Relaxed structures from a DFT study of S on As's site at the As core of the perfect 60° dislocation in GaAs (F-43m)

They can include metastable forms and reference structures, such as a clean host or a free molecule. Learned potentials proposed many of the starting structures, and made any amorphous part.

The defect in the dipole's cell (As287Ga288S, charge +1), relaxed in r2SCAN:
576
Lattice="18.9511 -19.7375 -0.8986 22.6495 19.7375 0.508 0 0 16.0337" pbc="T T T"
As 24.84 -0.441 -0.225
As 23.03 -3.721 0.021
Ga 18.341 -2.887 0.017
Ga 25.335 -2.88 0.018
Ga 23.193 -6.186 0.146
As 16.093 -3.749 0.129
As 20.646 -16.877 0.207
Ga 23.037 -16.059 0.21
As 23.196 -13.585 0.234
Ga 25.559 -12.788 0.245
As 25.613 -10.293 0.227
Ga 20.938 -9.467 0.228
As 20.885 -7.004 0.175
As 27.961 -6.926 0.2
Ga 16.27 -6.189 0.25
As 30.339 -3.444 0.188
Ga 16.122 -16.038 0.268
As 16.277 -13.581 0.335
Ga 18.587 -12.753 0.271
As 18.632 -10.297 0.281
Ga 27.954 -9.443 0.255
Ga 30.302 -6.001 0.267
Ga 14.065 -9.451 0.41
As 14 -7.021 0.433
As 11.782 -10.266 0.527
Ga 11.628 -2.956 0.473
Ga 32.871 -2.744 0.493
As 11.086 -0.589 0.483
Ga 9.461 -6.334 0.64
As 7.155 -7.044 0.729
As 40.405 -0.442 0.659
As 33.497 -0.321 0.743
Ga 35.903 0.445 0.693
As 9.452 -3.946 0.767
As 36.458 2.871 0.84
Ga 5.136 -2.866 0.863
As 5.532 -0.433 1.009
Ga 7.905 0.289 1.006
Ga 1.178 0.428 1.045
Ga 32.143 3.977 1.012
Ga 34.445 7.062 0.969
As 8.801 2.661 1.126
As 29.906 3.117 1.15
As 32.134 6.366 1.068
Ga 11.373 3.423 1.242
As 11.314 5.985 1.235
Ga 27.567 7.079 1.242
Ga 29.816 10.288 1.165
Ga 13.655 6.91 1.317
As 13.658 9.433 1.267
As 27.524 9.498 1.258
Ga 16.002 10.262 1.343
Ga 22.972 10.276 1.348
As 16.059 12.752 1.35
Ga 25.318 13.585 1.335
Ga 25.457 3.739 1.414
As 18.416 6.147 1.402
As 25.319 6.185 1.353
Ga 20.719 6.977 1.4
As 20.67 9.439 1.372
As 23.017 12.732 1.376
Ga 18.416 13.551 1.391
As 25.473 16.033 1.412
As 14.469 -0.532 1.539
As 16.279 2.83 1.451
As 23.222 2.853 1.505
Ga 18.578 3.68 1.486
As 18.606 16.018 1.454
Ga 20.977 16.858 1.459
Ga 16.707 0.381 1.684
Ga 23.641 0.414 1.735
As 21.388 -0.449 1.756
As 28.284 -0.362 1.773
As 19.531 -3.723 2.038
Ga 21.81 -2.891 1.993
As 26.613 -3.665 2.066
Ga 14.938 -2.909 2.122
Ga 28.956 -2.778 2.122
Ga 30.272 0.907 2.067
Ga 19.542 -16.04 2.221
Ga 22.05 -12.753 2.238
As 22.102 -10.285 2.232
Ga 24.433 -9.47 2.222
As 17.429 -7.017 2.246
As 24.399 -6.992 2.164
Ga 19.711 -6.179 2.17
Ga 26.724 -6.147 2.185
As 17.199 -16.889 2.26
As 19.716 -13.579 2.266
As 29.117 -10.307 2.275
Ga 17.492 -9.464 2.287
As 31.477 -6.892 2.303
Ga 15.183 -12.722 2.352
As 15.202 -10.285 2.39
Ga 12.858 -6.197 2.457
Ga 33.852 -6.128 2.45
As 12.723 -3.767 2.479
As 34.009 -3.641 2.504
Ga 10.639 -9.485 2.553
As 10.608 -7.079 2.619
Ga 36.44 -2.865 2.566
Ga 6.049 -6.207 2.747
As 36.956 -0.432 2.687
Ga 39.336 0.415 2.674
Ga 8.368 -3.059 2.774
Ga 32.57 0.732 2.791
As 6.083 -3.791 2.867
Ga 35.462 3.798 2.863
S 8.423 -0.756 2.979
As 2.246 -0.43 3.04
As 33.173 3.089 2.985
As 35.54 6.223 2.951
As 5.214 2.81 3.105
Ga 7.653 3.585 3.098
As 7.768 6.087 3.15
Ga 31.002 7.131 3.094
Ga 4.656 0.354 3.15
Ga 28.768 3.913 3.17
As 28.724 6.32 3.231
Ga 10.135 6.912 3.198
As 30.969 9.534 3.152
Ga 12.492 10.314 3.249
As 12.732 2.771 3.292
As 14.907 6.147 3.347
As 24.11 9.449 3.347
Ga 26.39 10.301 3.277
As 26.407 12.731 3.326
As 26.608 2.913 3.426
Ga 15.044 3.67 3.407
As 21.888 6.153 3.412
Ga 17.229 6.976 3.392
Ga 24.166 7.001 3.361
As 17.188 9.45 3.357
Ga 19.513 10.264 3.376
As 19.566 12.729 3.395
Ga 21.892 13.56 3.39
Ga 24.407 16.883 3.438
Ga 13.415 0.352 3.503
As 19.782 2.85 3.521
Ga 22.054 3.697 3.494
As 22.077 16.017 3.455
As 17.934 -0.445 3.746
Ga 20.192 0.403 3.719
Ga 27.056 0.495 3.725
As 24.838 -0.438 3.784
As 23.027 -3.718 4.027
Ga 18.356 -2.881 4.023
Ga 25.333 -2.877 4.026
As 16.115 -3.752 4.132
As 20.653 -16.881 4.215
Ga 23.045 -16.052 4.203
As 23.198 -13.58 4.239
Ga 25.563 -12.788 4.248
As 25.615 -10.294 4.235
Ga 20.939 -9.465 4.234
As 20.885 -7.003 4.18
As 27.961 -6.929 4.213
Ga 23.193 -6.184 4.153
As 30.338 -3.443 4.197
Ga 16.122 -16.038 4.275
As 16.278 -13.581 4.341
Ga 18.587 -12.75 4.275
As 18.631 -10.293 4.284
Ga 27.957 -9.449 4.272
Ga 16.282 -6.191 4.251
Ga 30.302 -6.001 4.278
Ga 14.072 -9.461 4.406
As 14.014 -7.034 4.421
As 11.786 -10.266 4.53
Ga 11.661 -2.91 4.543
Ga 32.871 -2.744 4.502
Ga 9.472 -6.259 4.629
As 11.492 -0.473 4.614
As 7.171 -7.009 4.732
As 9.457 -3.846 4.749
As 40.405 -0.441 4.671
Ga 35.902 0.445 4.702
As 33.495 -0.32 4.75
As 36.458 2.87 4.848
Ga 5.085 -2.807 4.887
Ga 9.252 0.365 4.883
Ga 1.18 0.42 5.05
Ga 32.142 3.977 5.019
Ga 34.445 7.062 4.974
As 5.83 -0.516 5.063
As 8.972 2.805 5.071
As 32.135 6.367 5.074
As 29.906 3.117 5.157
Ga 11.41 3.624 5.213
As 11.341 6.109 5.219
Ga 29.827 10.316 5.175
Ga 13.685 6.951 5.328
Ga 27.572 7.09 5.252
As 13.672 9.461 5.278
As 27.534 9.512 5.267
Ga 25.312 13.575 5.348
Ga 25.458 3.744 5.424
As 18.416 6.152 5.414
As 25.324 6.191 5.363
Ga 20.718 6.978 5.412
As 20.667 9.438 5.383
Ga 16.012 10.276 5.355
Ga 22.969 10.273 5.359
As 23.012 12.726 5.388
As 16.065 12.762 5.361
Ga 18.421 13.556 5.403
As 25.459 16.013 5.429
As 16.29 2.829 5.464
As 23.223 2.856 5.516
Ga 18.581 3.689 5.503
As 18.61 16.021 5.466
Ga 20.981 16.86 5.472
As 14.629 -0.51 5.625
Ga 23.639 0.415 5.747
As 21.384 -0.447 5.773
As 28.282 -0.362 5.781
Ga 16.823 0.401 5.763
As 19.535 -3.724 6.048
Ga 21.812 -2.89 6.004
As 26.61 -3.664 6.074
Ga 14.982 -2.903 6.134
Ga 28.954 -2.778 6.13
Ga 30.27 0.908 6.074
Ga 19.542 -16.037 6.221
Ga 22.049 -12.751 6.242
As 22.101 -10.283 6.239
Ga 24.433 -9.47 6.229
As 24.397 -6.991 6.172
Ga 19.712 -6.18 6.176
Ga 26.722 -6.146 6.194
As 17.199 -16.887 6.267
As 19.715 -13.576 6.272
As 29.12 -10.321 6.297
Ga 17.493 -9.463 6.293
As 17.431 -7.018 6.254
As 31.476 -6.894 6.314
Ga 15.184 -12.722 6.357
As 15.202 -10.285 6.394
Ga 10.636 -9.473 6.546
Ga 12.886 -6.243 6.451
Ga 33.851 -6.128 6.461
As 12.786 -3.829 6.47
As 34.007 -3.641 6.514
As 10.608 -7.065 6.602
Ga 36.439 -2.865 6.576
As 36.955 -0.431 6.697
Ga 12.6 0.235 6.74
Ga 39.336 0.416 6.683
Ga 6.07 -6.193 6.765
As 6.129 -3.772 6.846
Ga 8.418 -3.041 6.813
Ga 32.567 0.732 6.797
Ga 35.462 3.799 6.869
Ga 4.655 0.347 6.972
As 33.173 3.088 6.992
As 35.54 6.223 6.957
As 9.061 -0.696 7.117
As 2.245 -0.434 7.05
As 5.225 2.8 7.083
Ga 7.677 3.551 7.1
As 7.778 6.065 7.139
Ga 31.003 7.132 7.1
As 12.605 2.716 7.191
Ga 28.769 3.913 7.178
As 28.724 6.32 7.239
Ga 10.145 6.889 7.231
As 30.97 9.535 7.157
Ga 12.491 10.312 7.264
Ga 26.395 10.308 7.287
As 26.423 12.74 7.335
As 26.608 2.912 7.435
Ga 14.973 3.567 7.41
As 14.872 6.078 7.354
As 21.889 6.154 7.421
Ga 17.196 6.939 7.404
Ga 24.167 7.004 7.371
As 17.174 9.424 7.367
As 24.115 9.453 7.355
Ga 19.501 10.249 7.387
As 19.561 12.718 7.406
Ga 21.887 13.555 7.402
Ga 24.406 16.88 7.445
As 19.782 2.845 7.534
Ga 22.053 3.697 7.506
As 22.075 16.013 7.471
Ga 27.056 0.494 7.734
As 17.966 -0.451 7.811
As 24.837 -0.439 7.795
Ga 20.212 0.401 7.758
As 23.027 -3.719 8.039
Ga 18.356 -2.893 8.034
Ga 25.332 -2.878 8.036
As 20.654 -16.875 8.216
Ga 23.049 -16.058 8.186
As 23.2 -13.584 8.24
Ga 25.567 -12.8 8.242
As 25.616 -10.301 8.237
Ga 20.937 -9.463 8.241
As 20.882 -7.001 8.19
As 27.96 -6.93 8.222
Ga 23.192 -6.185 8.162
As 16.115 -3.76 8.166
As 30.336 -3.445 8.206
Ga 16.119 -16.034 8.28
As 16.276 -13.577 8.349
Ga 18.585 -12.748 8.281
As 18.629 -10.291 8.293
Ga 27.956 -9.45 8.282
Ga 16.286 -6.192 8.262
Ga 30.3 -6.003 8.287
Ga 14.074 -9.471 8.416
As 14.021 -7.05 8.436
As 11.782 -10.263 8.527
Ga 11.676 -2.985 8.486
Ga 32.867 -2.744 8.51
As 11.172 -0.613 8.457
Ga 9.474 -6.332 8.646
As 7.165 -7.039 8.743
As 40.406 -0.441 8.68
Ga 35.895 0.447 8.708
As 9.479 -3.949 8.757
As 33.49 -0.32 8.758
Ga 5.171 -2.861 8.886
As 36.456 2.872 8.856
Ga 32.143 3.976 9.026
Ga 34.444 7.065 8.977
As 5.685 -0.439 9.054
Ga 1.182 0.428 9.05
Ga 8.096 0.363 9.078
As 8.82 2.745 9.146
As 32.134 6.365 9.081
As 29.907 3.115 9.164
Ga 11.362 3.404 9.232
As 11.32 5.971 9.243
Ga 29.818 10.293 9.185
Ga 13.651 6.899 9.33
Ga 27.568 7.08 9.261
As 13.657 9.426 9.284
As 27.526 9.499 9.276
Ga 25.457 3.739 9.434
As 18.4 6.125 9.42
As 25.32 6.185 9.372
Ga 20.705 6.965 9.418
As 20.666 9.43 9.391
Ga 15.998 10.257 9.361
Ga 22.969 10.273 9.365
As 16.058 12.748 9.369
As 23.023 12.731 9.395
Ga 18.414 13.548 9.411
Ga 25.327 13.587 9.354
As 25.497 16.037 9.433
As 14.435 -0.646 9.502
As 16.238 2.777 9.469
As 23.223 2.851 9.526
Ga 18.537 3.651 9.502
As 18.606 16.016 9.475
Ga 20.976 16.858 9.481
Ga 16.623 0.308 9.736
As 21.396 -0.451 9.798
As 28.283 -0.364 9.789
Ga 23.648 0.413 9.765
Ga 21.812 -2.895 10.018
As 19.532 -3.727 10.065
As 26.611 -3.666 10.084
Ga 28.954 -2.779 10.139
Ga 30.271 0.906 10.084
Ga 19.539 -16.031 10.223
Ga 22.05 -12.75 10.245
As 22.1 -10.283 10.245
Ga 24.434 -9.477 10.235
As 24.397 -6.996 10.18
Ga 19.711 -6.181 10.191
Ga 26.721 -6.149 10.203
Ga 14.972 -2.905 10.183
As 17.196 -16.884 10.272
As 19.714 -13.572 10.278
As 29.121 -10.337 10.3
Ga 17.491 -9.466 10.305
As 17.429 -7.021 10.269
As 31.474 -6.902 10.32
Ga 15.183 -12.723 10.369
As 15.2 -10.288 10.409
Ga 12.874 -6.256 10.458
Ga 33.848 -6.133 10.467
As 12.77 -3.853 10.466
As 34.003 -3.645 10.521
Ga 10.639 -9.506 10.561
As 10.611 -7.109 10.621
Ga 36.433 -2.866 10.582
As 36.946 -0.431 10.701
Ga 39.322 0.421 10.681
Ga 6.073 -6.204 10.769
Ga 8.463 -3.08 10.807
Ga 32.569 0.733 10.808
As 6.16 -3.776 10.871
Ga 35.461 3.802 10.877
As 33.173 3.089 11.001
As 35.538 6.227 10.964
As 9.054 -0.716 11.101
As 2.257 -0.422 11.051
Ga 4.646 0.421 11.067
As 5.202 2.851 11.11
Ga 7.646 3.615 11.144
Ga 31 7.121 11.109
Ga 28.769 3.907 11.187
As 7.763 6.101 11.167
As 28.722 6.313 11.248
Ga 10.147 6.867 11.229
As 30.966 9.521 11.166
As 12.671 2.651 11.282
Ga 12.488 10.301 11.267
Ga 26.393 10.305 11.294
As 26.424 12.74 11.343
Ga 13.198 0.158 11.401
As 26.608 2.908 11.443
Ga 14.977 3.608 11.416
As 14.877 6.099 11.36
As 21.882 6.148 11.427
Ga 17.202 6.946 11.408
Ga 24.161 7 11.378
As 17.177 9.427 11.373
As 24.112 9.45 11.363
Ga 19.503 10.252 11.393
As 19.565 12.721 11.412
Ga 21.893 13.558 11.406
Ga 24.423 16.883 11.448
As 19.765 2.839 11.534
Ga 22.04 3.69 11.509
As 22.087 16.017 11.473
Ga 27.061 0.492 11.745
As 17.911 -0.464 11.773
As 24.844 -0.441 11.807
Ga 20.168 0.393 11.752
As 23.029 -3.723 12.049
Ga 25.334 -2.88 12.045
Ga 18.347 -2.892 12.051
As 20.636 -16.869 12.225
Ga 23.019 -16.032 12.212
As 20.883 -7.006 12.201
As 27.961 -6.936 12.229
Ga 23.192 -6.189 12.171
As 16.114 -3.784 12.176
As 30.337 -3.447 12.213
Ga 16.122 -16.034 12.291
As 23.191 -13.568 12.254
Ga 25.56 -12.786 12.271
Ga 18.586 -12.75 12.293
As 18.628 -10.293 12.305
As 25.613 -10.293 12.254
Ga 20.937 -9.469 12.253
Ga 27.959 -9.459 12.287
Ga 16.279 -6.213 12.282
Ga 30.3 -6.006 12.294
As 16.276 -13.577 12.362
Ga 14.069 -9.471 12.431
As 11.151 -0.624 12.413
As 11.782 -10.274 12.548
As 14.009 -7.05 12.45
Ga 11.644 -3.002 12.469
Ga 32.868 -2.745 12.518
Ga 9.473 -6.356 12.653
As 40.391 -0.439 12.675
Ga 35.899 0.448 12.718
As 7.161 -7.048 12.752
As 9.466 -3.976 12.777
As 33.493 -0.321 12.768
Ga 5.164 -2.861 12.895
As 36.457 2.874 12.864
Ga 1.153 0.437 13.039
Ga 32.143 3.973 13.036
Ga 34.444 7.057 12.992
As 5.697 -0.447 13.08
Ga 8.136 0.327 13.094
As 8.822 2.735 13.147
As 32.134 6.361 13.091
As 29.907 3.112 13.174
Ga 11.365 3.426 13.245
Ga 29.815 10.284 13.191
As 11.319 5.981 13.255
Ga 13.653 6.904 13.34
Ga 27.565 7.076 13.268
As 13.657 9.428 13.293
As 27.523 9.495 13.283
Ga 25.454 3.737 13.439
As 18.405 6.136 13.428
As 25.318 6.183 13.378
Ga 20.71 6.97 13.426
As 20.667 9.434 13.398
Ga 15.999 10.257 13.368
Ga 22.97 10.274 13.373
As 16.058 12.748 13.375
As 23.022 12.732 13.402
Ga 18.415 13.549 13.416
Ga 25.327 13.585 13.361
As 25.495 16.035 13.44
As 16.252 2.814 13.475
As 23.219 2.85 13.528
Ga 18.555 3.667 13.512
As 18.606 16.016 13.478
Ga 20.976 16.858 13.48
As 14.43 -0.556 13.607
Ga 16.669 0.365 13.719
As 21.384 -0.454 13.788
As 28.287 -0.365 13.799
Ga 23.637 0.411 13.765
Ga 21.81 -2.896 14.024
As 19.531 -3.729 14.072
As 26.613 -3.666 14.09
Ga 14.928 -2.927 14.138
Ga 28.956 -2.78 14.147
Ga 30.274 0.905 14.096
Ga 19.538 -16.035 14.244
Ga 24.431 -9.47 14.249
As 24.398 -6.993 14.19
Ga 19.71 -6.184 14.199
Ga 26.722 -6.147 14.208
As 17.197 -16.887 14.284
As 19.714 -13.576 14.291
Ga 22.048 -12.753 14.266
As 22.1 -10.285 14.259
As 29.12 -10.337 14.31
Ga 17.491 -9.469 14.319
As 17.428 -7.025 14.285
As 31.475 -6.9 14.328
Ga 15.182 -12.72 14.382
As 15.197 -10.282 14.425
Ga 12.864 -6.237 14.47
Ga 33.849 -6.131 14.474
As 12.727 -3.824 14.479
As 34.006 -3.643 14.528
Ga 10.637 -9.499 14.576
As 10.604 -7.099 14.644
Ga 36.437 -2.865 14.589
As 36.955 -0.432 14.71
Ga 39.335 0.417 14.697
Ga 6.07 -6.205 14.776
Ga 8.454 -3.082 14.815
Ga 32.571 0.733 14.818
As 6.152 -3.778 14.879
Ga 35.463 3.799 14.889
As 2.2 -0.421 15.038
Ga 4.552 0.437 15.03
As 33.174 3.089 15.011
As 35.539 6.223 14.978
As 9.033 -0.72 15.146
As 5.187 2.848 15.111
Ga 31 7.121 15.118
Ga 7.648 3.585 15.155
Ga 28.767 3.907 15.194
As 7.762 6.082 15.181
Ga 10.141 6.866 15.241
As 30.966 9.522 15.175
As 12.67 2.696 15.302
As 28.721 6.314 15.255
Ga 12.487 10.304 15.275
Ga 26.394 10.305 15.302
As 26.606 2.909 15.45
Ga 14.997 3.62 15.437
As 14.881 6.107 15.371
As 21.888 6.152 15.435
Ga 17.208 6.953 15.418
Ga 24.166 7.002 15.385
As 17.178 9.432 15.382
As 24.113 9.452 15.371
Ga 19.505 10.254 15.401
As 19.563 12.722 15.418
As 26.421 12.74 15.352
Ga 21.889 13.557 15.413
Ga 13.098 0.224 15.47
As 19.78 2.846 15.541
Ga 22.052 3.695 15.516
As 22.076 16.016 15.477
Ga 24.407 16.879 15.451
Ga 20.18 0.4 15.746
As 17.921 -0.453 15.763
Ga 27.058 0.492 15.75
